Relaxed structures: Fm-3m Ir(110) on Fd-3m C(111)

7 cells of Ir(110) on 13 of C(111), with [1-11] along [2-31]; the film is strained by +0.5% and −2.4% in the plane and +0.9% along its normal. The learned potential PET-MAD placed the film on the substrate, for up to three pairs of terminations. DFT then relaxed up to 6 Å on each side of the interface, with the rest of the substrate held and the rest of the film rigid, and the same atoms of each slab alone.

The interface (C182H13Ir63), relaxed in r2SCAN+rVV10:
258
Lattice="-1.2582 6.5379 0 -10.0658 -4.3586 0 0 0 40.32" pbc="T T F"
H -8.806 -3.632 6.867
H -10.064 -1.453 6.867
H -7.548 -1.453 6.867
H -5.031 -1.453 6.867
H -8.806 0.726 6.867
H -6.289 0.726 6.867
H -3.773 0.726 6.867
H -1.257 0.726 6.867
H -7.548 2.905 6.867
H -5.031 2.905 6.867
H -2.515 2.905 6.867
H -3.773 5.085 6.867
H -1.257 5.085 6.867
C -8.807 -3.633 7.967
C -10.065 -1.453 7.967
C -7.549 -1.453 7.967
C -5.032 -1.453 7.967
C -8.807 0.726 7.967
C -6.291 0.726 7.967
C -3.774 0.726 7.967
C -1.258 0.726 7.967
C -7.549 2.905 7.967
C -5.032 2.905 7.967
C -2.516 2.905 7.967
C -3.774 5.085 7.967
C -1.258 5.085 7.967
C -10.065 -2.906 8.451
C -7.549 -2.906 8.451
C -8.807 -0.727 8.451
C -6.29 -0.727 8.451
C -3.774 -0.727 8.451
C -10.065 1.452 8.451
C -7.549 1.452 8.451
C -5.032 1.452 8.451
C -2.516 1.452 8.451
C -6.29 3.632 8.451
C -3.774 3.632 8.451
C -1.258 3.632 8.451
C -2.516 5.811 8.451
C -10.066 -2.906 9.993
C -7.549 -2.906 9.993
C -8.807 -0.727 9.993
C -6.291 -0.727 9.993
C -3.775 -0.727 9.993
C -10.066 1.452 9.993
C -7.549 1.452 9.993
C -5.033 1.452 9.993
C -2.516 1.452 9.993
C -6.291 3.632 9.993
C -3.775 3.632 9.993
C -1.258 3.632 9.993
C -2.516 5.811 9.993
C -8.807 -2.18 10.506
C -6.291 -2.18 10.506
C -10.066 0 10.506
C -7.549 0 10.506
C -5.033 0 10.506
C -2.516 0 10.506
C 0 -0.001 10.506
C -8.807 2.179 10.506
C -6.291 2.179 10.506
C -3.774 2.179 10.506
C -1.258 2.179 10.506
C -5.033 4.358 10.506
C -2.516 4.358 10.506
C -8.808 -2.179 12.043
C -6.291 -2.179 12.043
C -10.066 0 12.043
C -7.549 0 12.043
C -5.033 0 12.043
C -2.517 0 12.043
C 0 0 12.043
C -8.808 2.179 12.043
C -6.291 2.179 12.043
C -3.775 2.179 12.043
C -1.258 2.179 12.043
C -5.033 4.359 12.043
C -2.516 4.359 12.043
C -8.808 -3.632 12.557
C -10.066 -1.453 12.557
C -7.549 -1.453 12.557
C -5.033 -1.453 12.557
C -8.808 0.726 12.557
C -6.291 0.726 12.557
C -3.775 0.726 12.557
C -1.258 0.726 12.557
C -7.549 2.906 12.557
C -5.033 2.906 12.557
C -2.517 2.906 12.557
C -3.775 5.085 12.557
C -1.258 5.085 12.557
C -8.808 -3.632 14.098
C -10.066 -1.453 14.098
C -7.549 -1.453 14.098
C -5.033 -1.453 14.098
C -8.808 0.726 14.098
C -6.291 0.726 14.098
C -3.775 0.726 14.098
C -1.258 0.726 14.098
C -7.549 2.906 14.098
C -5.033 2.906 14.098
C -2.517 2.906 14.098
C -3.775 5.085 14.098
C -1.258 5.085 14.098
C -10.066 -2.906 14.612
C -7.549 -2.906 14.612
C -8.808 -0.726 14.612
C -6.291 -0.726 14.612
C -3.775 -0.726 14.612
C -10.066 1.453 14.612
C -7.549 1.453 14.612
C -5.033 1.453 14.612
C -2.517 1.453 14.612
C -6.291 3.632 14.612
C -3.775 3.632 14.612
C -1.258 3.632 14.612
C -2.517 5.812 14.612
C -10.066 -2.906 16.153
C -7.549 -2.906 16.153
C -8.808 -0.726 16.153
C -6.291 -0.726 16.153
C -3.775 -0.726 16.153
C -10.066 1.453 16.153
C -7.549 1.453 16.153
C -5.033 1.453 16.153
C -2.517 1.453 16.153
C -6.291 3.632 16.153
C -3.775 3.632 16.153
C -1.258 3.632 16.153
C -2.517 5.812 16.153
C -8.808 -2.179 16.666
C -6.291 -2.179 16.666
C -10.066 0 16.666
C -7.549 0 16.666
C -5.033 0 16.666
C -2.517 0 16.666
C 0 0 16.666
C -8.808 2.179 16.666
C -6.291 2.179 16.666
C -3.775 2.179 16.666
C -1.258 2.179 16.666
C -5.033 4.359 16.666
C -2.516 4.359 16.666
C -10.062 -4.358 18.212
C -8.807 -2.179 18.206
C -6.28 -2.183 18.221
C -10.064 0.001 18.236
C -7.55 -0.004 18.198
C -5.029 -0.001 18.212
C -2.522 -0.002 18.209
C -8.804 2.176 18.234
C -6.291 2.175 18.197
C -3.771 2.182 18.21
C -1.262 2.18 18.225
C -5.037 4.354 18.199
C -2.515 4.362 18.211
C -8.805 -3.622 18.72
C -10.063 -1.458 18.73
C -7.539 -1.454 18.686
C -5.026 -1.449 18.738
C -8.8 0.718 18.746
C -6.29 0.719 18.675
C -3.776 0.735 18.733
C -1.261 0.717 18.706
C -7.542 2.899 18.745
C -5.036 2.895 18.679
C -2.521 2.919 18.737
C -3.782 5.073 18.691
C -1.262 5.097 18.737
C -7.531 -1.458 20.218
C -6.28 0.717 20.198
C -5.037 2.893 20.203
C -3.796 5.072 20.227
C -8.807 -3.619 20.292
C -10.063 -1.469 20.331
C -1.282 0.715 20.267
C -2.522 2.931 20.345
C -1.268 5.113 20.334
C -5.008 -1.446 20.364
C -8.779 0.705 20.369
C -3.767 0.744 20.35
C -7.519 2.9 20.377
C -6.289 -0.719 20.748
C -5.062 1.448 20.731
C -3.833 3.623 20.735
C -2.59 5.804 20.749
C -10.109 -2.929 20.752
C -7.536 -2.882 20.772
C -8.767 -0.781 20.778
C -3.731 -0.712 20.782
C -7.488 1.416 20.786
C -10.042 1.481 20.794
C -2.491 1.484 20.786
C -6.232 3.623 20.784
C -1.239 3.673 20.797
Ir -7.565 -1.704 22.614
Ir -6.384 0.767 22.586
Ir -5.194 3.233 22.613
Ir -2.804 -0.865 22.672
Ir -1.724 1.546 22.736
Ir -9.872 2.24 22.739
Ir -0.774 4.017 22.795
Ir -5.147 -1.323 23.939
Ir -8.605 0.3 24.035
Ir -4.045 1.143 23.956
Ir -7.514 2.759 23.967
Ir -2.97 3.614 24.026
Ir -9.645 -2.247 24.105
Ir -1.901 6.093 24.098
Ir -6.32 0.707 25.31
Ir -5.256 3.182 25.312
Ir -7.39 -1.764 25.355
Ir -2.921 -0.878 25.352
Ir -1.836 1.608 25.407
Ir -9.728 2.281 25.442
Ir -10.811 -0.236 25.463
Ir -5.158 -1.32 26.748
Ir -4.095 1.165 26.749
Ir -9.645 -2.256 26.779
Ir -8.551 0.235 26.766
Ir -7.477 2.726 26.755
Ir -3.023 3.652 26.762
Ir -1.936 6.147 26.779
Ir -7.404 -1.792 28.129
Ir -2.91 -0.858 28.129
Ir -10.819 -0.235 28.129
Ir -6.325 0.699 28.129
Ir -1.831 1.633 28.129
Ir -9.74 2.256 28.129
Ir -5.247 3.19 28.129
Ir -9.65 -2.26 29.452
Ir -5.157 -1.326 29.452
Ir -8.572 0.231 29.452
Ir -4.078 1.165 29.452
Ir -7.493 2.721 29.452
Ir -3 3.655 29.452
Ir -1.921 6.146 29.452
Ir -7.403 -1.793 30.841
Ir -2.909 -0.859 30.841
Ir -10.818 -0.236 30.841
Ir -6.324 0.698 30.841
Ir -1.831 1.632 30.841
Ir -9.739 2.254 30.841
Ir -5.246 3.188 30.841
Ir -9.648 -2.261 32.244
Ir -5.154 -1.327 32.244
Ir -8.569 0.229 32.244
Ir -4.076 1.163 32.244
Ir -7.491 2.72 32.244
Ir -2.997 3.654 32.244
Ir -1.919 6.145 32.244
Ir -7.399 -1.796 33.466
Ir -2.906 -0.862 33.466
Ir -10.815 -0.239 33.466
Ir -6.321 0.695 33.466
Ir -1.827 1.629 33.466
Ir -9.736 2.252 33.466
Ir -5.242 3.186 33.466

The strained slab of Fm-3m Ir(110) alone (Ir63), relaxed in r2SCAN+rVV10:
63
Lattice="-1.2582 6.5379 0 -10.0658 -4.3586 0 0 0 24" pbc="T T F"
Ir -7.264 -1.697 6.656
Ir -2.77 -0.763 6.656
Ir -10.679 -0.14 6.656
Ir -6.186 0.794 6.656
Ir -1.692 1.728 6.656
Ir -9.601 2.35 6.656
Ir -5.107 3.284 6.656
Ir -9.511 -2.164 7.882
Ir -5.017 -1.23 7.882
Ir -8.433 0.326 7.882
Ir -3.939 1.261 7.882
Ir -7.354 2.817 7.883
Ir -2.86 3.751 7.882
Ir -1.782 6.242 7.883
Ir -7.264 -1.697 9.279
Ir -2.771 -0.763 9.279
Ir -10.68 -0.14 9.279
Ir -6.186 0.794 9.279
Ir -1.692 1.728 9.279
Ir -9.601 2.35 9.279
Ir -5.107 3.284 9.279
Ir -9.511 -2.164 10.659
Ir -5.018 -1.23 10.659
Ir -8.433 0.327 10.659
Ir -3.939 1.261 10.659
Ir -7.354 2.818 10.659
Ir -2.861 3.752 10.659
Ir -1.782 6.242 10.659
Ir -7.265 -1.696 12.009
Ir -2.771 -0.762 12.009
Ir -10.68 -0.139 12.009
Ir -6.186 0.795 12.009
Ir -1.693 1.729 12.009
Ir -9.601 2.351 12.009
Ir -5.108 3.285 12.009
Ir -9.511 -2.164 13.332
Ir -5.018 -1.23 13.332
Ir -8.433 0.326 13.332
Ir -3.939 1.26 13.332
Ir -7.354 2.817 13.332
Ir -2.861 3.751 13.332
Ir -1.782 6.242 13.332
Ir -7.264 -1.698 14.721
Ir -2.77 -0.764 14.721
Ir -10.679 -0.141 14.721
Ir -6.186 0.793 14.721
Ir -1.692 1.727 14.721
Ir -9.601 2.35 14.721
Ir -5.107 3.284 14.721
Ir -9.509 -2.166 16.124
Ir -5.016 -1.232 16.124
Ir -8.431 0.325 16.124
Ir -3.937 1.259 16.124
Ir -7.352 2.816 16.124
Ir -2.858 3.75 16.124
Ir -1.78 6.24 16.124
Ir -7.26 -1.7 17.346
Ir -2.767 -0.766 17.346
Ir -10.676 -0.144 17.346
Ir -6.182 0.79 17.346
Ir -1.688 1.724 17.346
Ir -9.597 2.347 17.346
Ir -5.104 3.281 17.346
